Relaxed structures from a DFT study of WC (P-6m2); WC-type structure, in tension along [2-1-10]

They can include metastable forms, forms that only their symmetry keeps from distorting, and reference structures, such as a clean host or a free molecule. Many lattices were held, and may come from another functional.

The crystal (WC), relaxed in r2SCAN with its tensile strain held at 1% and its other strains free:
{"group": "Amm2", "cell": {"a": 2.832, "b": 2.941, "c": 5.028}, "sites": [["C", "2b", 0.5, 0, 0.6663], ["W", "2a", 0, 0, 0.0004]]}

The crystal (WC), relaxed in r2SCAN with its tensile strain held at 2.5% and its other strains free:
{"group": "Amm2", "cell": {"a": 2.827, "b": 2.985, "c": 5.005}, "sites": [["C", "2b", 0.5, 0, 0.6657], ["W", "2a", 0, 0, 0.001]]}

The crystal (WC), relaxed in r2SCAN with its tensile strain held at 5% and its other strains free:
{"group": "Amm2", "cell": {"a": 2.818, "b": 3.057, "c": 4.967}, "sites": [["C", "2b", 0.5, 0, 0.3351], ["W", "2a", 0, 0, 0.9982]]}

The crystal (WC), relaxed in r2SCAN with its tensile strain held at 7.5% and its other strains free:
{"group": "Amm2", "cell": {"a": 2.81, "b": 3.13, "c": 4.931}, "sites": [["C", "2b", 0.5, 0, 0.6643], ["W", "2a", 0, 0, 0.0024]]}

The crystal (WC), relaxed in r2SCAN with its tensile strain held at 10% and its other strains free:
{"group": "Amm2", "cell": {"a": 2.803, "b": 3.203, "c": 4.898}, "sites": [["C", "2b", 0.5, 0, 0.3362], ["W", "2a", 0, 0, 0.9972]]}

The crystal (WC), relaxed in r2SCAN with its tensile strain held at 12.5% and its other strains free:
{"group": "Amm2", "cell": {"a": 2.795, "b": 3.276, "c": 4.86}, "sites": [["C", "2b", 0.5, 0, 0.663], ["W", "2a", 0, 0, 0.0036]]}

The crystal (WC), relaxed in r2SCAN with its tensile strain held at 15% and its other strains free:
{"group": "Amm2", "cell": {"a": 2.788, "b": 3.349, "c": 4.815}, "sites": [["C", "2b", 0.5, 0, 0.6621], ["W", "2a", 0, 0, 0.0046]]}

The crystal (WC), relaxed in r2SCAN with its tensile strain held at 17.5% and its other strains free:
{"group": "Amm2", "cell": {"a": 2.782, "b": 3.421, "c": 4.773}, "sites": [["C", "2b", 0.5, 0, 0.6614], ["W", "2a", 0, 0, 0.0053]]}

The crystal (WC), relaxed in r2SCAN with its tensile strain held at 20% and its other strains free:
{"group": "Amm2", "cell": {"a": 2.777, "b": 3.494, "c": 4.732}, "sites": [["C", "2b", 0.5, 0, 0.6607], ["W", "2a", 0, 0, 0.006]]}

The crystal (WC), relaxed in r2SCAN with its tensile strain held at 22.5% and its other strains free:
{"group": "Amm2", "cell": {"a": 2.771, "b": 3.567, "c": 4.683}, "sites": [["C", "2b", 0.5, 0, 0.3403], ["W", "2a", 0, 0, 0.993]]}

The crystal (WC), relaxed in r2SCAN with its tensile strain held at 27.5% and its other strains free:
{"group": "Amm2", "cell": {"a": 2.758, "b": 3.713, "c": 4.553}, "sites": [["C", "2b", 0.5, 0, 0.3444], ["W", "2a", 0, 0, 0.9889]]}

The crystal (WC), relaxed in r2SCAN with its tensile strain held at 30% and its other strains free:
{"group": "Amm2", "cell": {"a": 2.75, "b": 3.785, "c": 4.465}, "sites": [["C", "2b", 0.5, 0, 0.652], ["W", "2a", 0, 0, 0.0147]]}

The crystal (WC), relaxed in r2SCAN with its tensile strain held at 25% and its other strains free:
{"group": "Amm2", "cell": {"a": 2.764, "b": 3.64, "c": 4.616}, "sites": [["C", "2b", 0.5, 0, 0.6575], ["W", "2a", 0, 0, 0.0092]]}

The crystal (WC), relaxed in PBEsol with its tensile strain held at 1% and its other strains free:
{"group": "Amm2", "cell": {"a": 2.824, "b": 2.928, "c": 5.007}, "sites": [["C", "2b", 0.5, 0, 0.6662], ["W", "2a", 0, 0, 0.0005]]}

The crystal (WC), relaxed in PBEsol with its tensile strain held at 2.5% and its other strains free:
{"group": "Amm2", "cell": {"a": 2.819, "b": 2.972, "c": 4.983}, "sites": [["C", "2b", 0.5, 0, 0.6655], ["W", "2a", 0, 0, 0.0012]]}

The crystal (WC), relaxed in PBEsol with its tensile strain held at 5% and its other strains free:
{"group": "Amm2", "cell": {"a": 2.81, "b": 3.044, "c": 4.945}, "sites": [["C", "2b", 0.5, 0, 0.3355], ["W", "2a", 0, 0, 0.9978]]}

The crystal (WC), relaxed in PBEsol with its tensile strain held at 7.5% and its other strains free:
{"group": "Amm2", "cell": {"a": 2.801, "b": 3.117, "c": 4.905}, "sites": [["C", "2b", 0.5, 0, 0.6637], ["W", "2a", 0, 0, 0.0029]]}

The crystal (WC), relaxed in PBEsol with its tensile strain held at 10% and its other strains free:
{"group": "Amm2", "cell": {"a": 2.793, "b": 3.189, "c": 4.871}, "sites": [["C", "2b", 0.5, 0, 0.663], ["W", "2a", 0, 0, 0.0037]]}

The crystal (WC), relaxed in PBEsol with its tensile strain held at 12.5% and its other strains free:
{"group": "Amm2", "cell": {"a": 2.784, "b": 3.262, "c": 4.832}, "sites": [["C", "2b", 0.5, 0, 0.662], ["W", "2a", 0, 0, 0.0047]]}

The crystal (WC), relaxed in PBEsol with its tensile strain held at 15% and its other strains free:
{"group": "Amm2", "cell": {"a": 2.776, "b": 3.334, "c": 4.786}, "sites": [["C", "2b", 0.5, 0, 0.661], ["W", "2a", 0, 0, 0.0057]]}

The crystal (WC), relaxed in PBEsol with its tensile strain held at 17.5% and its other strains free:
{"group": "Amm2", "cell": {"a": 2.769, "b": 3.407, "c": 4.744}, "sites": [["C", "2b", 0.5, 0, 0.66], ["W", "2a", 0, 0, 0.0067]]}

The crystal (WC), relaxed in PBEsol with its tensile strain held at 20% and its other strains free:
{"group": "Amm2", "cell": {"a": 2.763, "b": 3.479, "c": 4.695}, "sites": [["C", "2b", 0.5, 0, 0.6589], ["W", "2a", 0, 0, 0.0078]]}

The crystal (WC), relaxed in PBEsol with its tensile strain held at 27.5% and its other strains free:
{"group": "Amm2", "cell": {"a": 2.74, "b": 3.697, "c": 4.493}, "sites": [["C", "2b", 0.5, 0, 0.348], ["W", "2a", 0, 0, 0.9854]]}

The crystal (WC), relaxed in PBEsol with its tensile strain held at 30% and its other strains free:
{"group": "Amm2", "cell": {"a": 2.731, "b": 3.769, "c": 4.361}, "sites": [["C", "2b", 0.5, 0, 0.6453], ["W", "2a", 0, 0, 0.0214]]}

The crystal (WC), relaxed in PBEsol with its tensile strain held at 22.5% and its other strains free:
{"group": "Amm2", "cell": {"a": 2.755, "b": 3.552, "c": 4.634}, "sites": [["C", "2b", 0.5, 0, 0.6569], ["W", "2a", 0, 0, 0.0098]]}

The crystal (WC), relaxed in PBEsol with its tensile strain held at 25% and its other strains free:
{"group": "Amm2", "cell": {"a": 2.748, "b": 3.624, "c": 4.564}, "sites": [["C", "2b", 0.5, 0, 0.6545], ["W", "2a", 0, 0, 0.0122]]}

The crystal (WC), relaxed in RPBE with its tensile strain held at 1% and its other strains free:
{"group": "Amm2", "cell": {"a": 2.854, "b": 2.963, "c": 5.066}, "sites": [["C", "2b", 0.5, 0, 0.6663], ["W", "2a", 0, 0, 0.0004]]}

The crystal (WC), relaxed in RPBE with its tensile strain held at 2.5% and its other strains free:
{"group": "Amm2", "cell": {"a": 2.848, "b": 3.007, "c": 5.043}, "sites": [["C", "2b", 0.5, 0, 0.6656], ["W", "2a", 0, 0, 0.001]]}

The crystal (WC), relaxed in RPBE with its tensile strain held at 5% and its other strains free:
{"group": "Amm2", "cell": {"a": 2.84, "b": 3.08, "c": 5.007}, "sites": [["C", "2b", 0.5, 0, 0.6647], ["W", "2a", 0, 0, 0.002]]}

The crystal (WC), relaxed in RPBE with its tensile strain held at 7.5% and its other strains free:
{"group": "Amm2", "cell": {"a": 2.831, "b": 3.153, "c": 4.966}, "sites": [["C", "2b", 0.5, 0, 0.664], ["W", "2a", 0, 0, 0.0027]]}

The crystal (WC), relaxed in RPBE with its tensile strain held at 10% and its other strains free:
{"group": "Amm2", "cell": {"a": 2.824, "b": 3.227, "c": 4.934}, "sites": [["C", "2b", 0.5, 0, 0.3363], ["W", "2a", 0, 0, 0.997]]}

The crystal (WC), relaxed in RPBE with its tensile strain held at 12.5% and its other strains free:
{"group": "Amm2", "cell": {"a": 2.817, "b": 3.3, "c": 4.894}, "sites": [["C", "2b", 0.5, 0, 0.6629], ["W", "2a", 0, 0, 0.0038]]}

The crystal (WC), relaxed in RPBE with its tensile strain held at 15% and its other strains free:
{"group": "Amm2", "cell": {"a": 2.809, "b": 3.373, "c": 4.852}, "sites": [["C", "2b", 0.5, 0, 0.3381], ["W", "2a", 0, 0, 0.9952]]}

The crystal (WC), relaxed in RPBE with its tensile strain held at 17.5% and its other strains free:
{"group": "Amm2", "cell": {"a": 2.802, "b": 3.447, "c": 4.81}, "sites": [["C", "2b", 0.5, 0, 0.661], ["W", "2a", 0, 0, 0.0057]]}

The crystal (WC), relaxed in RPBE with its tensile strain held at 20% and its other strains free:
{"group": "Amm2", "cell": {"a": 2.797, "b": 3.52, "c": 4.764}, "sites": [["C", "2b", 0.5, 0, 0.6602], ["W", "2a", 0, 0, 0.0065]]}

The crystal (WC), relaxed in RPBE with its tensile strain held at 22.5% and its other strains free:
{"group": "Amm2", "cell": {"a": 2.792, "b": 3.594, "c": 4.713}, "sites": [["C", "2b", 0.5, 0, 0.6592], ["W", "2a", 0, 0, 0.0075]]}

The crystal (WC), relaxed in RPBE with its tensile strain held at 27.5% and its other strains free:
{"group": "Amm2", "cell": {"a": 2.779, "b": 3.74, "c": 4.585}, "sites": [["C", "2b", 0.5, 0, 0.3447], ["W", "2a", 0, 0, 0.9886]]}

The crystal (WC), relaxed in RPBE with its tensile strain held at 30% and its other strains free:
{"group": "Amm2", "cell": {"a": 2.77, "b": 3.814, "c": 4.479}, "sites": [["C", "2b", 0.5, 0, 0.6503], ["W", "2a", 0, 0, 0.0164]]}

The crystal (WC), relaxed in RPBE with its tensile strain held at 25% and its other strains free:
{"group": "Amm2", "cell": {"a": 2.784, "b": 3.667, "c": 4.649}, "sites": [["C", "2b", 0.5, 0, 0.657], ["W", "2a", 0, 0, 0.0096]]}
